Relaxed structures from a DFT study of AlH3(NMe3) adsorbed on bare Mo(110)

They can include metastable forms and reference structures, such as a clean host or a free molecule. Learned potentials proposed many of the starting structures, and made any amorphous part.

A slab (AlC3H12Mo64N), relaxed in r2SCAN+rVV10 with the first 32 atoms held:
81
Lattice="10.8912 0 0 -3.6304 10.2683 0 0 0 28" pbc="T T F"
Mo 0.908 1.284 5
Mo 3.63 1.284 5
Mo 6.353 1.284 5
Mo 9.076 1.284 5
Mo 0 3.851 5
Mo 2.723 3.851 5
Mo 5.446 3.851 5
Mo 8.168 3.851 5
Mo -0.908 6.418 5
Mo 1.815 6.418 5
Mo 4.538 6.418 5
Mo 7.261 6.418 5
Mo -1.815 8.985 5
Mo 0.908 8.985 5
Mo 3.63 8.985 5
Mo 6.353 8.985 5
Mo 0 0 7.223
Mo 2.723 0 7.223
Mo 5.446 0 7.223
Mo 8.168 0 7.223
Mo -0.908 2.567 7.223
Mo 1.815 2.567 7.223
Mo 4.538 2.567 7.223
Mo 7.261 2.567 7.223
Mo -1.815 5.134 7.223
Mo 0.908 5.134 7.223
Mo 3.63 5.134 7.223
Mo 6.353 5.134 7.223
Mo -2.723 7.701 7.223
Mo 0 7.701 7.223
Mo 2.723 7.701 7.223
Mo 5.446 7.701 7.223
Mo 6.357 1.282 9.447
Mo 2.704 3.836 9.435
Mo -0.905 6.415 9.447
Mo 4.551 6.408 9.437
Mo 0.906 8.986 9.449
Mo 6.36 9.007 9.435
Mo 0.908 1.283 9.466
Mo 3.636 1.28 9.464
Mo 9.073 1.286 9.45
Mo 5.432 3.848 9.457
Mo -0.003 3.853 9.45
Mo 8.162 3.855 9.451
Mo 1.82 6.416 9.457
Mo 7.259 6.431 9.457
Mo -1.81 8.98 9.464
Mo 3.634 8.981 9.457
Mo 0.006 0.006 11.582
Mo 2.723 0 11.6
Mo 8.151 0.03 11.596
Mo 4.543 2.546 11.576
Mo 7.278 2.536 11.602
Mo 1.811 2.559 11.582
Mo 9.981 2.568 11.591
Mo -1.781 5.128 11.602
Mo 0.873 5.141 11.596
Mo 3.577 5.119 11.635
Mo -2.701 7.703 11.576
Mo 0.013 7.703 11.601
Mo 2.696 7.72 11.588
Mo 5.442 7.756 11.635
Mo 1.817 10.255 11.601
Mo 6.443 5.07 11.66
H 3.556 5.035 13.47
H 6.426 5.079 13.514
H 5.516 7.803 13.47
Al 4.967 6.114 13.567
H 2.779 6.604 15.49
H 3.82 8.04 15.491
N 4.848 6.198 15.554
H 3.752 4.402 15.7
H 6.217 7.796 15.697
H 5.513 4.213 15.796
H 6.941 6.181 15.799
C 3.683 7.043 15.912
C 4.669 4.832 16.1
C 6.091 6.793 16.101
H 3.592 7.108 17
H 4.615 4.876 17.192
H 6.03 6.834 17.192

A slab (AlC3H12Mo64N), relaxed in r2SCAN+rVV10 with the first 32 atoms held:
81
Lattice="10.8912 0 0 -3.6304 10.2683 0 0 0 28" pbc="T T F"
Mo 0.908 1.284 5
Mo 3.63 1.284 5
Mo 6.353 1.284 5
Mo 9.076 1.284 5
Mo 0 3.851 5
Mo 2.723 3.851 5
Mo 5.446 3.851 5
Mo 8.168 3.851 5
Mo -0.908 6.418 5
Mo 1.815 6.418 5
Mo 4.538 6.418 5
Mo 7.261 6.418 5
Mo -1.815 8.985 5
Mo 0.908 8.985 5
Mo 3.63 8.985 5
Mo 6.353 8.985 5
Mo 0 0 7.223
Mo 2.723 0 7.223
Mo 5.446 0 7.223
Mo 8.168 0 7.223
Mo -0.908 2.567 7.223
Mo 1.815 2.567 7.223
Mo 4.538 2.567 7.223
Mo 7.261 2.567 7.223
Mo -1.815 5.134 7.223
Mo 0.908 5.134 7.223
Mo 3.63 5.134 7.223
Mo 6.353 5.134 7.223
Mo -2.723 7.701 7.223
Mo 0 7.701 7.223
Mo 2.723 7.701 7.223
Mo 5.446 7.701 7.223
Mo 3.618 1.299 9.448
Mo 9.077 1.289 9.447
Mo 8.176 3.849 9.446
Mo 2.732 3.865 9.444
Mo 5.463 3.866 9.432
Mo -0.905 6.414 9.449
Mo 1.814 6.42 9.45
Mo -1.822 8.96 9.433
Mo 0.912 1.275 9.459
Mo 6.356 1.28 9.453
Mo 0.007 3.846 9.453
Mo 4.534 6.418 9.46
Mo 7.263 6.422 9.461
Mo 0.905 8.989 9.46
Mo 3.631 8.986 9.454
Mo 6.35 8.989 9.461
Mo 4.573 2.599 11.597
Mo 7.292 2.553 11.607
Mo 9.96 2.565 11.608
Mo 3.628 5.136 11.597
Mo 6.327 5.133 11.584
Mo 9.067 5.115 11.585
Mo 0.889 5.173 11.602
Mo 0.023 7.669 11.595
Mo 2.724 7.718 11.602
Mo 5.446 7.689 11.605
Mo 8.16 7.681 11.575
Mo -0.926 10.192 11.619
Mo 1.846 10.259 11.628
Mo 4.55 10.25 11.595
Mo 7.242 10.264 11.579
Mo 1.726 2.641 11.679
H 5.831 1.725 12.724
Al 3.168 1.571 13.532
H 1.63 2.506 13.526
H -1.025 10.169 13.479
H 5.575 1.129 15.235
H 4.728 3.386 15.278
N 3.545 1.651 15.48
H 0.847 10.025 15.475
H 3.012 3.689 15.592
C 4.704 0.776 15.787
C 3.86 3.054 15.847
H 2.125 0.162 15.94
H 1.504 1.825 15.978
C 2.352 1.188 16.228
H 4.908 0.802 16.862
H 4.064 3.114 16.92
H 2.549 1.236 17.303

A slab (AlC3H12Mo64N), relaxed in r2SCAN+rVV10 with the first 32 atoms held:
81
Lattice="10.8912 0 0 -3.6304 10.2683 0 0 0 28" pbc="T T F"
Mo 0.908 1.284 5
Mo 3.63 1.284 5
Mo 6.353 1.284 5
Mo 9.076 1.284 5
Mo 0 3.851 5
Mo 2.723 3.851 5
Mo 5.446 3.851 5
Mo 8.168 3.851 5
Mo -0.908 6.418 5
Mo 1.815 6.418 5
Mo 4.538 6.418 5
Mo 7.261 6.418 5
Mo -1.815 8.985 5
Mo 0.908 8.985 5
Mo 3.63 8.985 5
Mo 6.353 8.985 5
Mo 0 0 7.223
Mo 2.723 0 7.223
Mo 5.446 0 7.223
Mo 8.168 0 7.223
Mo -0.908 2.567 7.223
Mo 1.815 2.567 7.223
Mo 4.538 2.567 7.223
Mo 7.261 2.567 7.223
Mo -1.815 5.134 7.223
Mo 0.908 5.134 7.223
Mo 3.63 5.134 7.223
Mo 6.353 5.134 7.223
Mo -2.723 7.701 7.223
Mo 0 7.701 7.223
Mo 2.723 7.701 7.223
Mo 5.446 7.701 7.223
Mo 3.62 1.27 9.433
Mo 0.007 3.85 9.442
Mo 5.457 3.843 9.427
Mo 1.813 6.419 9.445
Mo 7.27 6.432 9.433
Mo 3.633 8.978 9.442
Mo 0.906 1.287 9.461
Mo 6.346 1.281 9.454
Mo 9.072 1.286 9.454
Mo 2.727 3.85 9.461
Mo 8.168 3.858 9.454
Mo -0.903 6.416 9.457
Mo 4.54 6.413 9.461
Mo -1.813 8.983 9.461
Mo 0.911 8.981 9.457
Mo 6.349 8.985 9.461
Mo 4.503 2.542 11.64
Mo -0.898 2.561 11.618
Mo 1.786 2.566 11.596
Mo -1.81 5.127 11.582
Mo 0.905 5.123 11.588
Mo 3.59 5.162 11.579
Mo 6.364 5.175 11.641
Mo -2.707 7.7 11.587
Mo 0.005 7.697 11.595
Mo 2.732 7.707 11.588
Mo 5.437 7.729 11.596
Mo -3.596 10.244 11.591
Mo -0.901 10.253 11.587
Mo 1.824 10.266 11.582
Mo 4.547 10.261 11.618
Mo 7.282 2.551 11.66
H 8.567 1.643 12.75
H 4.113 2.897 13.42
H 5.9 5.421 13.423
Al 5.756 3.63 13.573
N 5.738 3.634 15.563
H 3.664 4.01 15.641
H 6.45 1.652 15.671
H 4.686 1.808 15.655
H 7.843 3.633 15.688
H 7.101 5.24 15.674
H 4.688 5.461 15.66
C 5.609 2.237 16.044
C 4.586 4.441 16.032
C 7.006 4.225 16.057
H 5.599 2.224 17.137
H 4.556 4.448 17.125
H 7.005 4.234 17.151

A slab (AlC3H12Mo64N), relaxed in rev-vdW-DF2 with the first 32 atoms held:
81
Lattice="10.9054 0 0 -3.6351 10.2817 0 0 0 28.0364" pbc="T T F"
Mo 0.909 1.286 5.007
Mo 3.635 1.286 5.007
Mo 6.361 1.286 5.007
Mo 9.088 1.286 5.007
Mo 0 3.856 5.007
Mo 2.727 3.856 5.007
Mo 5.453 3.856 5.007
Mo 8.179 3.856 5.007
Mo -0.909 6.426 5.007
Mo 1.817 6.426 5.007
Mo 4.544 6.426 5.007
Mo 7.27 6.426 5.007
Mo -1.817 8.997 5.007
Mo 0.909 8.997 5.007
Mo 3.635 8.997 5.007
Mo 6.361 8.997 5.007
Mo 0 0 7.232
Mo 2.727 0 7.232
Mo 5.453 0 7.232
Mo 8.179 0 7.232
Mo -0.909 2.57 7.232
Mo 1.817 2.57 7.232
Mo 4.544 2.57 7.232
Mo 7.27 2.57 7.232
Mo -1.817 5.141 7.232
Mo 0.909 5.141 7.232
Mo 3.635 5.141 7.232
Mo 6.361 5.141 7.232
Mo -2.727 7.711 7.232
Mo 0 7.711 7.232
Mo 2.727 7.711 7.232
Mo 5.453 7.711 7.232
Mo 2.708 3.842 9.445
Mo 4.558 6.416 9.449
Mo 6.368 9.018 9.445
Mo 0.91 1.284 9.476
Mo 3.64 1.283 9.474
Mo 6.364 1.283 9.459
Mo 9.086 1.288 9.461
Mo -0.003 3.856 9.461
Mo 5.438 3.855 9.469
Mo 8.171 3.861 9.462
Mo -0.906 6.424 9.459
Mo 1.822 6.423 9.467
Mo 7.266 6.44 9.469
Mo -1.813 8.992 9.474
Mo 0.907 8.997 9.46
Mo 3.64 8.993 9.467
Mo 0.006 0.007 11.597
Mo 2.727 0 11.613
Mo 8.164 0.031 11.609
Mo 4.546 2.547 11.588
Mo 7.285 2.539 11.615
Mo 1.813 2.562 11.597
Mo 9.994 2.572 11.604
Mo -1.783 5.137 11.615
Mo 0.875 5.145 11.609
Mo 3.581 5.124 11.648
Mo -2.704 7.717 11.588
Mo 0.011 7.713 11.615
Mo 2.7 7.73 11.598
Mo 5.451 7.768 11.648
Mo 1.82 10.27 11.615
Mo 6.452 5.076 11.671
H 3.56 5.039 13.497
H 6.431 5.09 13.54
H 5.526 7.816 13.497
Al 4.972 6.123 13.592
H 2.774 6.603 15.538
H 3.816 8.054 15.538
N 4.856 6.207 15.6
H 3.765 4.395 15.736
H 6.226 7.82 15.731
H 5.539 4.214 15.834
H 6.962 6.196 15.835
C 3.684 7.049 15.962
C 4.685 4.833 16.142
C 6.104 6.809 16.141
H 3.593 7.114 17.059
H 4.629 4.87 17.243
H 6.05 6.854 17.241

A slab (AlC3H12Mo64N), relaxed in vdW-DF2 with the first 32 atoms held:
81
Lattice="11.1831 0 0 -3.7277 10.5435 0 0 0 28.7504" pbc="T T F"
Mo 0.932 1.318 5.134
Mo 3.727 1.318 5.134
Mo 6.523 1.318 5.134
Mo 9.319 1.318 5.134
Mo 0 3.954 5.134
Mo 2.796 3.954 5.134
Mo 5.592 3.954 5.134
Mo 8.387 3.954 5.134
Mo -0.932 6.59 5.134
Mo 1.864 6.59 5.134
Mo 4.66 6.59 5.134
Mo 7.456 6.59 5.134
Mo -1.864 9.226 5.134
Mo 0.932 9.226 5.134
Mo 3.727 9.226 5.134
Mo 6.523 9.226 5.134
Mo 0 0 7.417
Mo 2.796 0 7.417
Mo 5.592 0 7.417
Mo 8.387 0 7.417
Mo -0.932 2.636 7.417
Mo 1.864 2.636 7.417
Mo 4.66 2.636 7.417
Mo 7.456 2.636 7.417
Mo -1.864 5.272 7.417
Mo 0.932 5.272 7.417
Mo 3.727 5.272 7.417
Mo 6.523 5.272 7.417
Mo -2.796 7.907 7.417
Mo 0 7.907 7.417
Mo 2.796 7.907 7.417
Mo 5.592 7.907 7.417
Mo 0.933 1.317 9.719
Mo 3.733 1.316 9.717
Mo 6.527 1.315 9.701
Mo 9.318 1.32 9.704
Mo 2.777 3.943 9.688
Mo -0.002 3.954 9.704
Mo 5.575 3.957 9.72
Mo 8.378 3.96 9.704
Mo -0.928 6.587 9.701
Mo 1.871 6.584 9.711
Mo 4.677 6.578 9.706
Mo 7.447 6.604 9.72
Mo -1.861 9.222 9.717
Mo 0.928 9.228 9.702
Mo 3.736 9.221 9.711
Mo 6.527 9.246 9.688
Mo 0.008 0.008 11.893
Mo 2.795 0 11.91
Mo 8.375 0.026 11.904
Mo 1.859 2.625 11.894
Mo 4.654 2.612 11.879
Mo 7.472 2.602 11.91
Mo 10.249 2.637 11.9
Mo -1.827 5.268 11.91
Mo 0.904 5.274 11.904
Mo -2.775 7.921 11.879
Mo 0.01 7.91 11.911
Mo 2.759 7.934 11.885
Mo 1.866 10.533 11.911
Mo 6.635 5.192 11.981
Mo 3.668 5.265 11.965
Mo 5.578 7.965 11.966
H 3.717 5.242 13.855
H 6.548 5.254 13.892
Al 5.13 6.257 13.946
H 5.616 7.928 13.855
N 5.011 6.342 15.995
H 2.919 6.742 15.968
H 3.949 8.188 15.967
H 6.388 7.961 16.147
H 5.696 4.342 16.25
H 3.932 4.512 16.151
H 7.125 6.35 16.249
C 3.823 7.188 16.38
C 4.844 4.95 16.552
C 6.272 6.956 16.551
H 3.745 7.245 17.47
H 4.788 4.993 17.643
H 6.214 6.997 17.642

A slab (AlC3H12Mo64N), relaxed in rev-vdW-DF2 with the first 32 atoms held:
81
Lattice="10.9054 0 0 -3.6351 10.2817 0 0 0 28.0364" pbc="T T F"
Mo 0.909 1.286 5.007
Mo 3.635 1.286 5.007
Mo 6.361 1.286 5.007
Mo 9.088 1.286 5.007
Mo 0 3.856 5.007
Mo 2.727 3.856 5.007
Mo 5.453 3.856 5.007
Mo 8.179 3.856 5.007
Mo -0.909 6.426 5.007
Mo 1.817 6.426 5.007
Mo 4.544 6.426 5.007
Mo 7.27 6.426 5.007
Mo -1.817 8.997 5.007
Mo 0.909 8.997 5.007
Mo 3.635 8.997 5.007
Mo 6.361 8.997 5.007
Mo 0 0 7.232
Mo 2.727 0 7.232
Mo 5.453 0 7.232
Mo 8.179 0 7.232
Mo -0.909 2.57 7.232
Mo 1.817 2.57 7.232
Mo 4.544 2.57 7.232
Mo 7.27 2.57 7.232
Mo -1.817 5.141 7.232
Mo 0.909 5.141 7.232
Mo 3.635 5.141 7.232
Mo 6.361 5.141 7.232
Mo -2.727 7.711 7.232
Mo 0 7.711 7.232
Mo 2.727 7.711 7.232
Mo 5.453 7.711 7.232
Mo 3.626 1.273 9.444
Mo 5.464 3.848 9.439
Mo 7.279 6.439 9.443
Mo 0.907 1.289 9.471
Mo 6.353 1.285 9.465
Mo 9.084 1.288 9.464
Mo 0.007 3.855 9.453
Mo 2.731 3.853 9.472
Mo 8.177 3.863 9.465
Mo -0.905 6.424 9.469
Mo 1.815 6.428 9.457
Mo 4.548 6.422 9.472
Mo -1.815 8.995 9.472
Mo 0.912 8.993 9.469
Mo 3.638 8.99 9.453
Mo 6.358 8.997 9.471
Mo -0.896 2.565 11.631
Mo 1.787 2.567 11.608
Mo -1.811 5.138 11.594
Mo 0.906 5.131 11.604
Mo 3.596 5.168 11.587
Mo -2.711 7.711 11.603
Mo 0.005 7.708 11.61
Mo 2.735 7.717 11.604
Mo 5.446 7.741 11.608
Mo -3.603 10.259 11.603
Mo -0.904 10.267 11.603
Mo 1.822 10.276 11.594
Mo 4.553 10.271 11.631
Mo 4.508 2.546 11.657
Mo 7.295 2.553 11.663
Mo 6.373 5.184 11.655
H 8.571 1.651 12.772
H 4.152 2.871 13.464
H 5.945 5.414 13.46
Al 5.787 3.622 13.597
N 5.797 3.625 15.611
H 6.503 1.628 15.693
H 4.727 1.798 15.718
H 7.915 3.614 15.682
H 3.715 4.01 15.728
H 7.173 5.236 15.694
H 4.752 5.467 15.719
C 5.669 2.223 16.089
C 7.082 4.211 16.077
C 4.654 4.442 16.1
H 5.683 2.202 17.192
H 7.112 4.216 17.179
H 4.645 4.454 17.203

A slab (AlC3H12Mo64N), relaxed in vdW-DF2 with the first 32 atoms held:
81
Lattice="11.1831 0 0 -3.7277 10.5435 0 0 0 28.7504" pbc="T T F"
Mo 0.932 1.318 5.134
Mo 3.727 1.318 5.134
Mo 6.523 1.318 5.134
Mo 9.319 1.318 5.134
Mo 0 3.954 5.134
Mo 2.796 3.954 5.134
Mo 5.592 3.954 5.134
Mo 8.387 3.954 5.134
Mo -0.932 6.59 5.134
Mo 1.864 6.59 5.134
Mo 4.66 6.59 5.134
Mo 7.456 6.59 5.134
Mo -1.864 9.226 5.134
Mo 0.932 9.226 5.134
Mo 3.727 9.226 5.134
Mo 6.523 9.226 5.134
Mo 0 0 7.417
Mo 2.796 0 7.417
Mo 5.592 0 7.417
Mo 8.387 0 7.417
Mo -0.932 2.636 7.417
Mo 1.864 2.636 7.417
Mo 4.66 2.636 7.417
Mo 7.456 2.636 7.417
Mo -1.864 5.272 7.417
Mo 0.932 5.272 7.417
Mo 3.727 5.272 7.417
Mo 6.523 5.272 7.417
Mo -2.796 7.907 7.417
Mo 0 7.907 7.417
Mo 2.796 7.907 7.417
Mo 5.592 7.907 7.417
Mo 0.931 1.321 9.713
Mo 3.719 1.31 9.69
Mo 6.509 1.318 9.709
Mo 9.316 1.32 9.704
Mo 2.804 3.948 9.718
Mo 5.603 3.946 9.695
Mo 0.008 3.953 9.697
Mo 8.383 3.967 9.709
Mo -0.927 6.588 9.713
Mo 1.86 6.592 9.7
Mo 4.668 6.584 9.717
Mo 7.46 6.6 9.69
Mo -1.861 9.224 9.715
Mo 0.935 9.222 9.713
Mo 3.731 9.218 9.697
Mo 6.521 9.225 9.713
Mo -0.915 2.628 11.927
Mo 1.831 2.629 11.9
Mo 7.487 2.614 11.945
Mo -1.859 5.272 11.883
Mo 0.928 5.26 11.902
Mo 3.682 5.304 11.874
Mo -2.781 7.909 11.902
Mo 0.005 7.904 11.907
Mo 2.805 7.915 11.901
Mo 5.587 7.94 11.9
Mo -3.689 10.516 11.899
Mo -0.929 10.528 11.902
Mo 1.865 10.538 11.883
Mo 4.673 10.53 11.927
Mo 4.625 2.616 11.984
Mo 6.53 5.31 11.984
H 8.775 1.702 13.066
H 4.449 2.923 13.881
H 6.173 5.375 13.881
Al 6.038 3.638 13.951
H 7.047 1.484 15.836
H 8.403 3.532 15.848
N 6.278 3.466 15.979
H 5.29 1.579 16.053
H 7.63 5.11 16.084
C 6.245 2.005 16.358
H 4.21 3.767 16.387
C 7.609 4.06 16.373
H 5.191 5.249 16.395
C 5.165 4.199 16.684
H 6.373 1.901 17.439
H 7.749 3.967 17.454
H 5.288 4.113 17.768
